Relaxed structures: I-42d AgAlS2(103) on I-42d CuGaSe2(103)

1 cell of AgAlS2(103) on 1 of CuGaSe2(103), with [010] along [010]; the film is strained by +0.6% and −2.0% in the plane and +1.0% along its normal. The learned potential PET-MAD placed the film on the substrate, for up to three pairs of terminations. DFT then relaxed up to 6 Å on each side of the interface, with the rest of the substrate held and the rest of the film rigid, and the same atoms of each slab alone.

The interface (14 Ag, 14 Al, 16 Cu, 16 Ga, 28 S and 32 Se atoms), relaxed in r2SCAN+rVV10:
120
Lattice="5.5943 0 0 -2.7971 10.0444 0 0 0 60.48" pbc="T T F"
Se 4.053 0.865 7.737
Se 1.378 7.05 8.581
Ga 2.309 9.265 8.829
Se 1.384 3.21 9.49
Ga 2.435 5.297 9.746
Cu 2.961 1.285 9.792
Se -1.388 9.44 10.305
Cu 0.094 7.519 10.576
Se -1.287 5.599 11.151
Ga 0.019 3.526 11.446
Se 4.153 1.66 11.86
Ga 2.824 9.808 12.251
Se 1.391 7.875 12.597
Cu 2.785 5.951 12.985
Se 1.42 4.018 13.398
Cu 2.797 2.091 13.782
Se 1.399 0.182 14.178
Ga 0 8.282 14.551
Se -1.42 6.355 14.935
Ga 0 4.428 15.319
Se 4.196 2.483 15.692
Cu 0 0.574 16.088
Se 1.42 8.691 16.472
Cu 2.797 6.765 16.857
Se 1.399 4.856 17.253
Ga 2.797 2.911 17.625
Se 1.377 0.984 18.009
Ga 0 9.101 18.394
Se -1.399 7.157 18.766
Cu 0 5.248 19.162
Se 4.217 3.321 19.547
Cu 0 1.394 19.931
Se 1.399 9.53 20.327
Ga 2.797 7.585 20.7
Se 1.377 5.658 21.084
Ga 2.797 3.731 21.468
Se 1.399 1.786 21.841
Cu 0 9.921 22.237
Se -1.377 7.995 22.621
Cu 0 6.068 23.006
Se 4.196 4.159 23.402
Ga 0 2.214 23.774
Se 4.174 0.287 24.159
Ga 2.797 8.405 24.543
Se 1.399 6.46 24.915
Cu 2.797 4.551 25.312
Se 1.42 2.624 25.696
Cu 2.797 0.697 26.08
Se -1.399 8.832 26.476
Ga -0.001 6.887 26.845
Se 4.173 4.963 27.232
Ga -0.001 3.04 27.614
Se 4.209 1.08 27.975
Cu 2.826 9.224 28.413
Se 1.435 7.297 28.748
Cu 2.813 5.371 29.176
Se 1.395 3.465 29.542
Ga 2.793 1.522 29.882
Se -1.409 9.642 30.341
Ga 0.028 7.73 30.662
Se -1.36 5.782 31.076
Cu 0.038 3.844 31.516
Se 4.194 1.919 31.805
Cu 2.753 9.976 32.3
S 1.467 8.082 32.427
Al 2.72 6.244 32.878
S 1.513 4.333 33.192
Al 2.708 2.442 33.605
S 1.257 0.735 34.029
Ag -0.113 8.685 34.338
S -1.694 6.748 34.73
Ag -0.081 4.806 35.127
S 4.06 2.751 35.378
Al -0.1 1.068 35.818
S 1.542 9.22 36.2
Al 2.719 7.336 36.559
S 1.313 5.655 37.063
Ag 2.679 3.545 37.355
S 1.067 1.623 37.667
Ag -0.078 9.781 38.084
S -1.476 7.676 38.283
Al -0.08 5.99 38.798
S 4.353 4.097 39.166
Al -0.08 2.204 39.525
S 4.119 0.518 40.042
Ag 2.729 8.456 40.263
S 1.075 6.562 40.644
Ag 2.72 4.667 41.033
S 1.321 2.555 41.25
Al 2.717 0.868 41.765
S -1.242 9.02 42.133
Al -0.08 7.127 42.492
S -1.476 5.441 43.008
Ag -0.068 3.335 43.23
S 3.872 1.441 43.611
Ag 2.72 9.589 43.999
S 1.321 7.477 44.216
Al 2.717 5.791 44.731
S 1.555 3.898 45.1
Al 2.717 2.005 45.459
S 1.322 0.319 45.975
Ag -0.068 8.257 46.196
S -1.722 6.363 46.578
Ag -0.077 4.468 46.966
S 4.119 2.356 47.183
Al -0.084 0.644 47.679
S 1.515 8.829 48.082
Al 2.746 6.959 48.446
S 1.291 5.299 48.92
Ag 2.641 3.171 49.12
S 1.099 1.175 49.534
S -1.457 7.329 50.178
Ag 0.147 9.442 50.197
Al -0.032 5.634 50.752
Al 5.05 1.514 50.996
S 4.392 3.636 50.953
Ag 2.179 7.869 51.763
Ag 2.575 4.646 52.108
S 4.124 0.129 52.302
S 0.784 6.026 52.742

The strained slab of I-42d AgAlS2(103) alone (14 Ag, 14 Al and 28 S atoms), relaxed in r2SCAN+rVV10:
56
Lattice="5.5943 0 0 -2.7971 10.0444 0 0 0 34.56" pbc="T T F"
S 1.226 7.812 6.903
S 1.604 4.282 7.904
Al 2.228 6.446 8.135
S 1.378 0.736 9.041
Ag 0.288 8.694 8.956
Al 2.415 2.653 9.12
S -1.724 6.835 9.612
Ag 0.063 5.013 9.807
S 4.277 2.857 10.27
Al -0.042 1.006 10.748
S 1.51 9.23 11.136
Al 2.734 7.354 11.471
S 1.315 5.66 11.975
Ag 2.737 3.55 12.171
S 1.088 1.649 12.607
Ag -0.087 9.786 13.021
S -1.476 7.676 13.211
Al -0.08 5.99 13.726
S 4.353 4.097 14.094
Al -0.08 2.204 14.453
S 4.119 0.518 14.969
Ag 2.729 8.456 15.191
S 1.075 6.562 15.572
Ag 2.72 4.667 15.961
S 1.321 2.555 16.177
Al 2.717 0.868 16.692
S -1.242 9.02 17.061
Al -0.08 7.127 17.42
S -1.476 5.441 17.936
Ag -0.068 3.335 18.157
S 3.872 1.441 18.539
Ag 2.72 9.589 18.927
S 1.321 7.477 19.144
Al 2.717 5.791 19.659
S 1.555 3.898 20.028
Al 2.717 2.005 20.387
S 1.322 0.319 20.903
Ag -0.068 8.257 21.124
S -1.722 6.363 21.505
Ag -0.077 4.468 21.894
S 4.119 2.356 22.111
Al -0.084 0.644 22.607
S 1.515 8.829 23.01
Al 2.746 6.959 23.374
S 1.291 5.299 23.848
Ag 2.641 3.171 24.048
S 1.099 1.175 24.462
S -1.457 7.329 25.106
Ag 0.147 9.442 25.125
Al -0.032 5.634 25.679
Al 5.05 1.514 25.924
S 4.392 3.636 25.881
Ag 2.179 7.869 26.691
Ag 2.575 4.646 27.036
S 4.124 0.129 27.23
S 0.784 6.026 27.67

The interface (14 Ag, 14 Al, 16 Cu, 16 Ga, 28 S and 32 Se atoms), relaxed in r2SCAN+rVV10:
120
Lattice="5.5943 0 0 -2.7971 10.0444 0 0 0 60.48" pbc="T T F"
Se -1.743 9.321 7.528
Cu 2.649 0.664 8.239
Se -1.509 5.571 8.167
Cu -0.469 7.651 8.635
Ga -0.432 3.937 9.337
Se 4.246 1.71 9.435
Ga 2.873 9.735 9.639
Se 1.408 7.808 10.069
Cu 3.032 5.923 10.282
Se 1.428 4.074 10.84
Cu 2.714 2.082 11.273
Se 1.384 0.133 11.652
Ga 0.028 8.256 11.998
Se -1.431 6.341 12.379
Ga 0 4.428 12.783
Se 4.196 2.483 13.155
Cu 0 0.574 13.552
Se 1.42 8.691 13.936
Cu 2.797 6.765 14.32
Se 1.399 4.856 14.716
Ga 2.797 2.911 15.089
Se 1.377 0.984 15.473
Ga 0 9.101 15.858
Se -1.399 7.157 16.23
Cu 0 5.248 16.626
Se 4.217 3.321 17.011
Cu 0 1.394 17.395
Se 1.399 9.53 17.791
Ga 2.797 7.585 18.163
Se 1.377 5.658 18.548
Ga 2.797 3.731 18.932
Se 1.399 1.786 19.305
Cu 0 9.921 19.701
Se -1.377 7.995 20.085
Cu 0 6.068 20.469
Se 4.196 4.159 20.866
Ga 0 2.214 21.238
Se 4.174 0.287 21.622
Ga 2.797 8.405 22.007
Se 1.399 6.46 22.379
Cu 2.797 4.551 22.775
Se 1.42 2.624 23.16
Cu 2.797 0.697 23.544
Se -1.399 8.832 23.94
Ga 0 6.888 24.313
Se 4.174 4.961 24.697
Ga 0 3.034 25.081
Se 4.196 1.089 25.454
Cu 2.797 9.225 25.85
Se 1.425 7.294 26.223
Cu 2.823 5.384 26.645
Se 1.407 3.472 26.998
Ga 2.792 1.523 27.377
Se -1.41 9.636 27.762
Ga 0.009 7.711 28.142
Se -1.373 5.767 28.555
Cu 0.003 3.829 28.906
Se 4.213 1.922 29.291
Cu 0.018 0.015 29.682
Se 1.438 8.14 30.029
Ga 2.785 6.204 30.461
Se 1.418 4.259 30.79
Ga 2.805 2.343 31.208
Se 1.313 0.51 31.635
Ag -0.014 8.435 32.199
S -1.681 6.601 32.419
Ag -0.051 4.709 32.922
S 4.109 2.639 33.056
Al -0.073 0.956 33.525
S 1.592 9.109 33.99
Al 2.761 7.21 34.257
S 1.372 5.526 34.805
Ag 2.765 3.426 35.047
S 1.112 1.527 35.366
Ag -0.087 9.667 35.85
S -1.435 7.537 35.995
Al -0.03 5.868 36.527
S 4.406 3.974 36.892
Al -0.02 2.082 37.239
S 4.178 0.398 37.758
Ag 2.788 8.336 37.98
S 1.134 6.442 38.361
Ag 2.779 4.546 38.75
S 1.381 2.434 38.967
Al 2.777 0.747 39.481
S -1.183 8.9 39.85
Al -0.021 7.007 40.209
S -1.416 5.32 40.725
Ag -0.009 3.214 40.947
S 3.932 1.32 41.328
Ag 2.779 9.469 41.717
S 1.381 7.357 41.933
Al 2.777 5.67 42.448
S 1.615 3.778 42.817
Al 2.776 1.885 43.176
S 1.381 0.198 43.692
Ag -0.009 8.137 43.913
S -1.663 6.243 44.294
Ag -0.018 4.347 44.683
S 4.178 2.235 44.9
Al -0.021 0.548 45.415
S 1.615 8.7 45.783
Al 2.776 6.808 46.143
S 1.381 5.121 46.659
Ag 2.788 3.015 46.88
S 1.144 1.125 47.257
Ag -0.039 9.263 47.696
S -1.414 7.136 47.893
Al 0.008 5.442 48.4
S 4.369 3.579 48.753
Al 0.007 1.749 49.128
S 1.537 9.934 49.578
Ag 2.949 7.811 50.036
S 1.149 5.996 50.244
Al 2.458 0.08 50.717
S 1.438 2.007 50.818
Ag 3.072 4.168 50.92
Al -0.502 6.349 51.737
S -1.131 8.51 51.971
S 4.165 4.928 52.952

The strained slab of I-42d AgAlS2(103) alone (14 Ag, 14 Al and 28 S atoms), relaxed in r2SCAN+rVV10:
56
Lattice="5.5943 0 0 -2.7971 10.0444 0 0 0 34.56" pbc="T T F"
S 3.648 6.76 6.906
S 4.157 2.616 7.345
Ag -0.16 8.169 7.511
Ag -0.541 4.914 7.868
Al 5.122 1.234 8.633
S 1.652 9.162 8.68
Al 2.825 7.167 8.893
Ag 3.01 3.412 9.439
S 1.387 5.479 9.458
S 1.154 1.591 10.099
Ag -0.103 9.621 10.526
S -1.451 7.497 10.723
Al 0.005 5.841 11.201
S 4.374 3.97 11.568
Al -0.025 2.107 11.965
S 4.178 0.398 12.464
Ag 2.788 8.336 12.685
S 1.134 6.442 13.066
Ag 2.779 4.546 13.455
S 1.381 2.434 13.672
Al 2.777 0.747 14.187
S -1.183 8.9 14.555
Al -0.021 7.007 14.914
S -1.416 5.32 15.43
Ag -0.009 3.214 15.652
S 3.932 1.32 16.033
Ag 2.779 9.469 16.422
S 1.381 7.357 16.639
Al 2.777 5.67 17.153
S 1.615 3.778 17.522
Al 2.776 1.885 17.881
S 1.381 0.198 18.397
Ag -0.009 8.137 18.619
S -1.663 6.243 19
Ag -0.018 4.347 19.388
S 4.178 2.235 19.605
Al -0.021 0.548 20.12
S 1.615 8.7 20.489
Al 2.776 6.808 20.848
S 1.381 5.121 21.364
Ag 2.788 3.015 21.585
S 1.144 1.125 21.962
Ag -0.039 9.263 22.401
S -1.414 7.136 22.598
Al 0.008 5.442 23.105
S 4.369 3.579 23.459
Al 0.007 1.749 23.833
S 1.537 9.934 24.284
Ag 2.949 7.811 24.741
S 1.149 5.996 24.95
Al 2.458 0.08 25.422
S 1.438 2.007 25.523
Ag 3.072 4.168 25.625
Al -0.502 6.349 26.442
S -1.131 8.51 26.676
S 4.165 4.928 27.657

The interface (14 Ag, 14 Al, 16 Cu, 16 Ga, 28 S and 32 Se atoms), relaxed in r2SCAN+rVV10:
120
Lattice="5.5943 0 0 -2.7971 10.0444 0 0 0 60.48" pbc="T T F"
Se -1.743 9.321 7.764
Se -1.509 5.571 8.403
Cu 2.649 0.664 8.475
Cu -0.469 7.651 8.871
Ga -0.432 3.937 9.573
Se 4.246 1.71 9.672
Ga 2.873 9.735 9.876
Se 1.408 7.808 10.305
Cu 3.032 5.923 10.518
Se 1.428 4.074 11.076
Cu 2.714 2.082 11.509
Se 1.384 0.133 11.888
Ga 0.028 8.256 12.234
Se -1.431 6.341 12.615
Ga 0 4.428 13.019
Se 4.196 2.483 13.392
Cu 0 0.574 13.788
Se 1.42 8.691 14.172
Cu 2.797 6.765 14.557
Se 1.399 4.856 14.953
Ga 2.797 2.911 15.325
Se 1.377 0.984 15.71
Ga 0 9.101 16.094
Se -1.399 7.157 16.466
Cu 0 5.248 16.863
Se 4.217 3.321 17.247
Cu 0 1.394 17.631
Se 1.399 9.53 18.027
Ga 2.797 7.585 18.4
Se 1.377 5.658 18.784
Ga 2.797 3.731 19.168
Se 1.399 1.786 19.541
Cu 0 9.921 19.937
Se -1.377 7.995 20.321
Cu 0 6.068 20.706
Se 4.196 4.159 21.102
Ga 0 2.214 21.474
Se 4.174 0.287 21.859
Ga 2.797 8.405 22.243
Se 1.399 6.46 22.615
Cu 2.797 4.551 23.012
Se 1.42 2.624 23.396
Cu 2.797 0.697 23.78
Se -1.399 8.832 24.176
Ga 0 6.888 24.549
Se 4.174 4.961 24.933
Ga 0 3.034 25.318
Se 4.196 1.089 25.69
Cu 2.797 9.225 26.086
Se 1.416 7.308 26.462
Cu 2.753 5.366 26.82
Se 1.389 3.451 27.256
Ga 2.779 1.496 27.615
Se -1.417 9.615 28.014
Ga 0.057 7.719 28.434
Se -1.388 5.765 28.679
Cu -0.041 3.846 29.157
Se 4.202 1.913 29.536
Cu 2.78 9.995 29.951
Se 1.362 8.122 30.411
Ga 2.877 6.293 30.604
Se 1.413 4.293 31.029
Ga 2.752 2.264 31.43
Se 1.405 0.358 31.846
S -1.387 6.61 32.387
Al -0.152 4.837 32.846
S 4.286 2.854 33.167
Al -0.007 0.954 33.659
S 1.303 9.384 34.001
Ag 2.673 7.292 34.281
S 1.079 5.307 34.668
Ag 2.729 3.434 35.133
S 1.311 1.379 35.424
Al -0.026 9.719 35.771
S -1.219 7.834 36.139
Al -0.057 5.952 36.519
S 4.136 4.264 37.038
Ag -0.136 2.137 37.369
S 3.891 0.199 37.665
Ag 2.776 8.363 38.037
S 1.339 6.279 38.256
Al 2.735 4.592 38.771
S 1.573 2.7 39.14
Al 2.735 0.807 39.499
S -1.458 9.165 40.015
Ag -0.05 7.059 40.236
S 3.89 5.165 40.617
Ag -0.059 3.269 41.006
S 4.137 1.157 41.223
Al 2.735 9.515 41.738
S 1.573 7.622 42.106
Al 2.735 5.73 42.465
S 1.34 4.043 42.981
Ag 2.747 1.937 43.203
S 1.093 0.043 43.584
Ag -0.059 8.192 43.973
S -1.458 6.08 44.19
Al -0.062 4.393 44.704
S 4.37 2.501 45.073
Al -0.062 0.608 45.432
S 1.34 8.966 45.948
Ag 2.747 6.86 46.17
S 1.093 4.966 46.551
Ag 2.738 3.07 46.939
S 1.339 0.958 47.156
Al -0.066 9.291 47.652
S -1.264 7.432 48.055
Al -0.033 5.561 48.419
S 4.106 3.902 48.893
Ag -0.138 1.774 49.093
S 1.117 9.822 49.508
S 1.359 5.931 50.151
Ag 2.962 8.044 50.17
Al 2.783 4.236 50.725
S 1.613 2.238 50.926
Al 2.271 0.116 50.969
Ag -0.6 6.471 51.736
Ag -0.204 3.248 52.081
S -1.452 8.776 52.275
S 3.599 4.629 52.716
